Relaxed structures: amorphous Sn58Zn22Hf14Ga6 oxide

A learned potential made each cell by melting and quenching, and DFT then relaxed it at 0 K.

A cell of the glass, with its volume free (Ga2Hf5O63Sn21Zn8), relaxed in r2SCAN+rVV10:
99
Lattice="10.713 0 0 0 10.713 0 0 0 10.713" pbc="T T T"
Sn 2.3 6.628 0.022
O 2.644 2.375 0.076
O 1.254 4.716 0.104
Sn 1.041 10.267 0.102
O 0.042 1.422 0.201
O 4.042 5.425 0.426
O 5.14 10.083 0.407
Sn 7.01 9.166 0.608
Hf 8.86 1.856 0.893
O 8.438 7.713 0.974
O 9.5 3.828 1.13
O 6.627 5.383 1.067
O 0.629 6.787 1.186
O 2.606 10.7 1.369
O 8.081 10.682 1.411
Sn 5.188 6.746 1.496
O 3.431 7.767 1.453
O 7.104 2.599 1.646
Hf 2.962 1.962 2.01
Sn 0.452 4.729 1.956
O 0.328 9.539 1.993
Zn 7.967 4.522 2.174
O 5.949 8.497 2.245
Sn 9.992 7.826 2.329
Hf 4.13 9.633 2.274
O 1.314 2.978 2.396
O 4.712 0.821 2.656
O 4.314 3.396 2.712
O 9.686 1.422 3.007
O 9.71 5.828 3
Ga 8.623 10.631 3.217
Sn 6.087 2.196 3.257
O 1.908 5.539 3.373
O 5.07 6.149 3.439
O 8.737 8.861 3.603
Zn 1.306 9.513 3.734
O 2.333 1.286 3.937
O 7.333 3.906 3.926
Sn 3.684 4.77 4.032
O 3.17 9.186 4.013
O 7.173 0.598 4.184
O 0.31 7.775 4.269
O 10.647 3.842 4.383
Sn 0.39 1.794 4.484
Sn 0.441 5.858 4.849
O 5.303 2.294 5.029
O 5.748 8.67 5.128
O 0.196 10.496 5.065
Sn 8.795 3.836 5.213
Sn 5.737 6.648 5.332
O 2.684 3.77 5.429
Zn 9.604 8.845 5.394
Sn 3.44 1.804 5.612
O 5.045 4.779 5.677
O 9.443 2.056 5.841
O 9.351 5.648 5.922
O 3.769 6.848 5.885
Sn 3.829 8.87 5.939
Sn 6.564 10.489 5.938
O 4.512 0.066 5.985
O 1.559 1.591 6.378
O 1.409 5.859 6.543
O 8.088 9.409 6.582
Zn 5.969 3.218 6.661
O 6.952 6.631 6.865
O 7.799 3.809 7.021
O 10.588 8.684 7.14
O 2.314 9.237 7.114
Sn 0.862 10.602 7.182
O 6.952 1.282 7.284
O 4.195 2.722 7.297
Hf 3.136 4.908 7.279
Ga 8.328 5.618 7.628
Zn 1.316 7.509 7.655
O 4.857 8.489 7.791
Sn 8.817 2.055 7.869
O 9.809 0.33 8.009
O 4.836 5.162 8.421
Zn 5.76 6.892 8.405
O 2.258 3.535 8.498
Hf 9.034 9.053 8.489
O 10.112 3.4 8.565
O 4.577 0.307 8.737
O 9.025 7.006 8.683
O 2.436 6.395 8.76
O 1.742 0.65 8.998
Sn 3.514 1.939 9.031
Zn 6.396 0.906 9.294
O 7.409 5.081 9.306
O 7.356 9.747 9.438
Sn 4.245 9.225 9.516
O 8.066 1.848 9.77
Sn 0.85 3.012 9.837
O 5.269 2.578 9.939
O 2.358 8.744 10.031
O 10.319 9.25 9.967
Sn 5.655 4.476 10.142
O 5.704 7.632 10.296
Zn 8.333 6.314 10.42

A cell of the glass, with its volume free (Ga2Hf5O63Sn21Zn8), relaxed in r2SCAN+rVV10:
99
Lattice="10.7566 0 0 0 10.7566 0 0 0 10.7566" pbc="T T T"
O 9.531 8.473 0.18
Zn 4.06 9.412 0.307
O 0.101 2.884 0.43
O 5.497 2.346 0.466
Zn 2.206 6.226 0.505
O 2.668 1.968 0.691
Zn 4.889 6.435 0.795
O 3.6 4.705 0.865
O 6.347 5.192 0.879
O 10.293 0.208 1.029
O 2.445 9.953 1.045
Sn 7.436 8.601 1.127
O 7.891 1.549 1.321
O 5.694 9.545 1.417
Hf 6.803 3.411 1.669
Sn 9.852 1.961 1.914
O 1.285 5.265 1.922
Zn 10.571 9.22 1.852
Sn 2.457 3.578 2.076
Hf 2.359 0.537 2.41
O 8.665 3.692 2.519
O 4.401 7.092 2.556
O 8.675 9.256 2.555
O 1.061 2.196 2.715
O 0.795 7.825 2.751
O 7.176 7.146 2.894
O 3.822 1.863 2.952
Zn 4.882 8.949 3.025
O 5.742 4.249 3.287
Ga 5.697 6.11 3.426
O 0.74 10.295 3.376
Sn 0.433 6.042 3.562
O 3.347 9.863 3.734
O 9.462 1.557 3.898
O 10.706 4.225 4.003
O 6.781 2.049 4.057
O 3.075 4.067 4.058
Sn 8.256 8.263 4.231
Sn 1.875 8.696 4.269
Hf 4.798 2.731 4.397
Sn 8.597 3.301 4.51
O 6.238 9.373 4.488
O 9.647 6.8 4.696
O 1.989 6.72 4.789
Sn 10.593 0.308 5.037
Ga 0.985 3.159 5.133
O 4.933 6.601 5.132
O 1.509 1.442 5.23
O 8.745 10.061 5.168
Sn 6.993 0.392 5.398
O 7.527 4.698 5.462
Sn 3.356 5.424 5.666
O 0.875 9.407 5.837
O 5.089 1.237 5.872
O 7.499 7.468 5.901
O 9.984 3.325 6.029
O 4.775 3.949 6.114
Sn 5.64 8.244 6.153
O 1.841 4.255 6.349
O 7.712 1.995 6.484
Sn 8.691 5.925 6.604
O 3.839 9.144 6.662
O 10.334 0.699 7.007
O 6.433 10.004 7.107
Hf 6.279 3.412 7.35
O 10.503 6.117 7.493
O 2.994 6.172 7.545
Sn 4.578 0.211 7.631
Sn 9.404 2.378 7.65
Hf 1.185 10.174 7.746
O 8.148 4.181 7.922
O 5.503 7.367 7.947
O 2.722 0.768 8.094
Sn 1.4 4.975 8.164
O 8.131 6.873 8.375
O 5.788 1.744 8.514
Sn 3.629 7.87 8.508
O 10.081 9.122 8.458
O 1.826 8.584 8.646
O 0.123 3.357 8.671
O 5.687 4.57 8.88
Zn 6.609 8.75 8.943
O 2.668 3.649 9.142
O 8.736 1.314 9.199
O 4.704 9.666 9.227
Sn 10.045 7.231 9.28
O 0.597 0.47 9.411
Sn 1.527 2.146 9.831
Sn 7.27 5.505 9.813
O 0.963 6.118 9.775
Sn 9.598 10.368 9.986
Sn 6.997 1.446 10.237
Zn 4.389 3.639 10.163
O 7.514 10.105 10.226
Zn 9.746 4.102 10.38
O 7.795 3.521 10.465
O 9.145 5.855 10.522
O 3.604 7.393 10.483
O 6.628 7.437 10.485

A cell of the glass, with its volume free (Ga2Hf5O63Sn21Zn8), relaxed in r2SCAN+rVV10:
99
Lattice="10.6572 0 0 0 10.6572 0 0 0 10.6572" pbc="T T T"
O 4.267 10.485 0.294
O 1.773 0.194 0.38
O 9.807 0.43 0.397
Hf 5.892 5.388 0.446
Hf 2.043 4.181 0.638
O 9.29 7.364 0.629
Sn 4.989 1.688 0.875
O 0.649 2.784 0.91
O 0.666 5.736 1.001
O 5.463 3.556 1.23
O 0.839 8.747 1.247
O 8.527 2.52 1.285
O 7.585 9.572 1.265
O 7.62 5.238 1.369
Sn 2.79 9.371 1.504
Zn 0.785 1.066 1.935
Sn 8.365 0.632 1.983
O 4.769 5.813 2.153
Sn 10.597 7.248 2.217
O 6.283 0.917 2.303
O 3.672 1.799 2.456
O 2.429 4.336 2.633
O 4.361 8.807 2.61
Sn 8.463 4.032 2.719
Zn 6.261 9.39 2.689
Zn 4.362 3.846 2.883
O 1.97 10.391 3.042
O 10.001 0.452 3.113
O 1.8 7.341 3.18
O 9.58 5.819 3.255
O 9.343 8.366 3.508
Sn 4.575 7.059 3.621
O 10.166 3.343 3.698
O 6.432 7.79 3.876
O 7.629 10.402 4.028
O 7.91 2.514 4.082
Sn 3.109 0.859 4.178
Sn 1.236 4.047 4.196
O 7.266 5.072 4.183
Sn 8.161 6.898 4.282
O 5.216 2.92 4.419
Sn 6.43 1.277 4.549
Sn 9.513 10.077 4.811
O 2.131 2.435 4.903
O 4.363 5.462 4.931
O 4.778 0.265 5.065
Sn 1.681 7.57 5.117
O 1.252 5.624 5.385
O 3.678 7.864 5.359
Zn 9.262 2.824 5.535
Sn 5.978 4.33 5.581
O 0.203 8.774 5.603
O 2.201 0.058 5.894
O 10.036 1.058 5.955
O 8.704 6.818 6.181
O 0.389 3.462 6.465
Ga 4.272 6.493 6.644
O 8.703 9.389 6.562
O 6.676 1.235 6.703
O 7.841 3.831 6.725
O 6.114 6.062 6.722
Sn 1.146 1.591 6.801
Zn 4.678 1.068 6.987
O 1.594 7.603 7.173
Zn 2.666 9.329 7.214
O 5.205 3.395 7.252
Ga 1.079 4.974 7.262
Hf 10.051 8.019 7.437
O 2.989 5.332 7.52
O 2.998 2.05 7.643
Sn 7.876 5.623 7.674
O 10.203 5.877 7.793
Zn 7.927 10.618 7.812
O 4.136 7.611 8.179
O 4.046 10.314 8.275
Sn 6.811 2.741 8.363
O 1.412 10.146 8.523
Zn 3.811 3.783 8.623
O 8.394 1.634 8.842
O 0.766 1.889 8.876
O 8.475 7.014 8.928
O 9.371 9.314 9.047
O 6.729 9.539 9.045
O 6.71 4.672 9.192
Sn 2.58 6.697 9.207
Hf 2.751 0.945 9.386
O 1.32 4.964 9.372
O 0.669 7.617 9.409
O 5.506 1.794 9.553
Sn 4.909 8.957 9.568
O 9.328 4.145 9.712
Hf 10.114 5.91 9.967
Sn 9.844 2.296 10.141
O 3.755 5.268 10.214
Sn 0.339 9.612 10.152
Sn 7.873 8.435 10.305
O 3.188 2.64 10.443
O 3.213 8.188 10.515
O 6.058 7.459 10.576

A cell of the glass, with its volume free (Ga2Hf5O63Sn21Zn8), relaxed in r2SCAN+rVV10:
99
Lattice="10.6676 0 0 0 10.6676 0 0 0 10.6676" pbc="T T T"
O 8.846 1.223 0.032
O 3.94 1.168 0.396
O 6.265 2.816 0.615
O 8.359 6.367 0.747
O 9.034 3.817 0.761
Sn 2.38 2.16 0.911
O 3.425 6.524 0.944
O 4.413 9.134 0.951
O 9.753 8.749 1.157
O 5.81 5.515 1.294
O 7.168 8.596 1.261
O 0.488 2.598 1.418
Sn 0.859 9.703 1.407
Sn 7.914 2.232 1.573
O 3.269 3.851 1.626
O 0.837 5.72 1.633
Sn 5.201 0.135 1.75
Zn 9.682 5.344 2.034
Ga 6.949 6.873 2.108
O 7.188 0.422 2.25
Sn 5.21 3.735 2.211
Sn 3.87 7.905 2.417
O 2.031 0.918 2.608
Sn 8.471 9.525 2.626
O 2.063 8.835 2.73
O 10.253 10.61 2.734
Zn 2.23 5.095 2.832
O 4.922 1.824 2.851
O 7.111 3.711 2.895
O 8.996 2.102 3.284
O 5.609 7.369 3.332
Hf 0.315 2.008 3.387
O 8.389 7.319 3.352
O 4.417 9.802 3.456
O 1.367 3.686 3.916
O 9.453 4.782 3.938
O 3.133 6.625 3.975
O 4.616 4.137 4.145
Hf 2.4 10.363 4.26
O 7.999 9.808 4.541
Sn 8.107 3.379 4.632
O 0.39 6.48 4.729
Zn 4.818 2.238 4.771
O 0.904 0.981 4.993
Zn 5.348 8.655 5
O 0.824 9.196 5.031
Sn 8.914 6.389 5.093
O 3.529 1.008 5.388
O 6.737 2.106 5.439
Sn 4.358 5.554 5.479
O 9.94 2.886 5.625
Hf 0.656 4.56 5.587
Sn 1.851 7.555 5.58
Zn 9.709 9.542 5.565
Ga 7.214 0.336 5.743
O 3.336 8.969 5.672
O 7.423 4.899 5.789
O 2.424 5.616 6.207
O 5.501 7.014 6.185
O 8.976 7.923 6.372
O 5.747 10.102 6.399
O 8.841 0.356 6.725
Sn 0.283 1.533 6.806
O 9.939 5.5 6.791
O 1.494 3.214 6.998
O 4.601 4.162 6.957
Sn 3.829 10.63 7.059
O 1.668 0.16 7.424
Zn 6.554 3.755 7.376
O 1.325 7.873 7.562
Zn 6.492 6.895 7.825
Sn 10.135 7.17 7.923
O 4.024 1.691 8.129
O 6.903 1.969 8.348
Sn 3.028 3.623 8.255
O 10.222 1.216 8.623
O 3.554 9.515 8.682
Sn 8.282 0.548 8.784
O 9.345 3.661 8.841
O 8.26 6.887 8.788
O 6.584 4.941 9.002
O 10.114 8.959 9.027
O 7.528 9.411 8.977
Sn 1.49 9.552 8.973
O 2.871 5.556 9.216
O 5.483 7.328 9.422
O 10.544 6.083 9.621
Sn 5.341 1.875 9.693
O 4.428 3.672 9.718
O 1.712 2.972 9.768
Sn 8.425 5.069 9.835
Zn 5.162 9.182 9.804
Hf 10.37 2.588 10.14
Hf 4.789 5.665 10.189
Sn 8.491 8.281 10.33
O 6.077 0.176 10.415
O 1.224 0.311 10.579
Sn 1.611 6.345 10.599
O 1.621 8.358 10.616

A cell of the glass, with its volume free (Ga2Hf5O63Sn21Zn8), relaxed in r2SCAN+rVV10:
99
Lattice="10.7275 0 0 0 10.7275 0 0 0 10.7275" pbc="T T T"
Hf 6.755 6.38 0.03
O 2.28 0.417 0.178
Sn 1.905 9.001 0.184
O 8.379 7.603 0.411
Zn 6.932 2.223 0.46
Sn 10.238 3.242 0.665
O 5.334 1.065 0.922
Sn 5.517 9.758 0.92
Sn 3.265 5.332 0.971
O 2.253 7.193 1.17
O 5.686 7.805 1.187
O 9.754 1.36 1.328
Sn 3.371 1.51 1.422
O 0.328 9.498 1.459
O 3.944 3.4 1.56
O 3.573 9.581 1.677
O 7.457 10.143 1.732
O 1.527 4.772 1.967
O 6.783 5.427 2.045
Sn 9.011 8.625 1.991
O 1.502 2.054 2.363
O 9.633 4.101 2.37
O 10.135 6.977 2.411
O 7.231 2.487 2.469
Zn 5.631 3.78 2.534
Sn 0.142 0.46 2.65
O 4.064 5.865 2.692
Zn 8.609 5.871 2.822
Sn 1.288 6.688 2.861
Ga 7.629 0.731 3.052
Hf 5.685 6.853 3.193
O 3.929 0.839 3.29
O 7.619 7.746 3.309
O 9.627 9.687 3.564
Sn 1.561 3.644 3.668
Sn 3.302 9.627 3.746
O 5.042 8.61 3.924
O 9.211 1.324 4.011
Sn 8.796 3.31 4.003
O 1.857 8.221 4.036
O 1.321 10.682 4.184
O 5.07 3.205 4.306
O 1.629 5.518 4.441
O 8.366 5.169 4.635
O 6.968 0.064 4.668
O 10.653 3.381 4.837
Zn 6.913 8.889 4.828
O 5.644 5.954 5.104
Sn 0.213 9.185 5.111
Sn 3.962 1.624 5.161
O 2.495 2.895 5.202
O 10.21 7.355 5.438
O 7.544 2.729 5.506
O 3.583 10.387 5.602
Sn 5.939 4.004 5.886
Sn 8.212 0.861 6.119
Zn 2.233 5.963 6.191
Hf 8.886 6.261 6.397
O 7.325 7.768 6.436
O 9.531 10.054 6.4
Ga 0.416 3.434 6.641
O 3.439 7.297 6.619
O 5.001 2.283 6.768
O 1.231 9.077 6.916
Sn 5.421 6.845 6.97
O 7.16 4.985 7.167
O 5.219 8.885 7.187
O 0.963 1.888 7.338
O 9.666 4.502 7.314
O 1.577 4.678 7.345
O 4.618 4.943 7.331
O 6.748 0.247 7.419
Sn 3.215 9.149 7.442
O 8.86 1.918 7.717
O 3.404 0.324 8.069
O 9.352 7.213 8.126
Hf 10.363 8.99 8.271
Sn 6.908 9.093 8.288
Sn 5.211 1.115 8.486
Sn 8.171 3.693 8.483
O 6.25 7.245 8.929
Hf 1.772 1.323 8.999
Sn 4.44 4.117 9.118
O 8.602 9.722 9.085
O 6.235 2.844 9.158
Zn 1.043 4.676 9.151
O 0.308 10.681 9.219
Zn 9.288 0.85 9.372
O 3.157 8.682 9.411
O 3.722 2.309 9.455
O 5.821 10.182 9.691
O 2.805 5.084 9.797
O 7.897 5.1 9.85
O 0.468 8.04 9.814
Zn 9.737 6.664 10.033
O 0.972 2.78 10.113
O 8.629 2.547 10.219
O 10.477 5.007 10.474
O 5.14 5.151 10.675

A cell of the glass, with its volume free (Ga2Hf5O63Sn21Zn8), relaxed in r2SCAN+rVV10:
99
Lattice="10.7394 0 0 0 10.7394 0 0 0 10.7394" pbc="T T T"
Zn 5.754 1.312 0.031
O 6.803 9.139 0.118
O 2.137 3.609 0.34
O 3.845 6.041 0.264
Sn 2.774 9.982 0.264
O 9.228 3.968 0.381
Sn 6.013 6.522 0.549
O 7.99 6.339 0.569
O 0.14 5.911 0.664
Hf 8.66 9.78 0.768
O 4.558 10.706 0.849
O 7.238 2.076 0.851
O 2.276 8.093 0.955
O 9.875 8.38 1.252
O 9.739 0.633 1.384
O 5.057 7.959 1.614
O 4.417 3.128 1.67
Hf 6.403 3.569 1.935
Ga 5.723 9.635 1.907
Sn 9.229 5.691 2.091
O 1.941 0.046 2.161
O 5.512 5.563 2.316
Hf 3.387 6.919 2.366
O 7.428 10.08 2.406
O 2.344 5.333 2.891
Sn 0.052 0.382 3.004
O 10.282 4.096 2.993
O 7.795 4.469 3.024
Zn 3.252 3.619 3.106
O 6.514 2.144 3.437
O 10.676 6.57 3.407
O 8.124 7.016 3.511
O 2.237 8.239 3.579
O 4.862 9.845 3.606
Zn 7.742 0.54 3.835
Sn 2.865 10.164 3.906
Zn 6.241 6.527 3.952
O 9.474 1.422 4.12
Zn 8.831 3.262 4.121
O 1.651 3.04 4.189
O 4.286 6.909 4.24
O 9.844 9.666 4.156
Hf 0.859 4.911 4.268
Sn 9.659 7.772 4.582
O 1.205 0.37 4.74
O 4.481 3.841 4.761
O 3.587 1.119 4.884
Sn 5.327 2.069 4.975
O 6.475 0.385 5.426
Sn 2.728 7.381 5.485
Ga 1.912 1.982 5.641
O 6.45 7.845 5.62
Sn 5.328 9.456 5.629
O 3.301 9.311 5.725
Zn 10.2 0.347 5.833
O 2.344 5.343 5.793
O 8.235 2.812 6.037
O 10.316 4.922 5.985
O 0.737 7.425 5.958
O 9.057 7.594 6.536
Sn 4.074 4.689 6.619
O 6.023 5.167 6.584
O 8.562 0.042 6.852
O 0.32 1.934 6.917
O 5.563 2.316 7.002
O 2.993 2.691 7.011
O 3.92 6.997 7.103
Sn 9.687 3.483 7.275
Sn 6.995 6.713 7.297
Sn 7.352 1.483 7.45
O 0.24 9.958 7.451
O 4.847 10.236 7.498
Hf 10.649 6.431 7.584
O 7.232 8.618 8.024
Sn 9.141 9.241 7.997
Sn 4.052 1.339 8.064
O 8.495 5.538 8.064
O 0.168 4.582 8.527
O 3.712 4.838 8.643
O 8.396 2.705 8.688
Sn 0.551 0.523 8.924
O 1.531 6.934 8.988
O 6.478 0.533 9.073
Sn 3.552 6.859 9.075
O 9.894 7.695 9.058
O 2.581 0.567 9.2
O 5.719 7.021 9.234
Sn 5.773 9.332 9.167
O 3.865 8.829 9.645
O 9.195 10.484 9.617
O 4.59 2.346 9.658
Zn 7.971 4.742 9.804
O 0.034 2.109 9.927
O 0.92 9.772 10.295
Sn 3.984 4.006 10.545
Sn 0.385 4.088 10.483
Zn 8.933 2.011 10.69
O 6.115 4.497 10.657
Sn 0.511 7.747 10.67
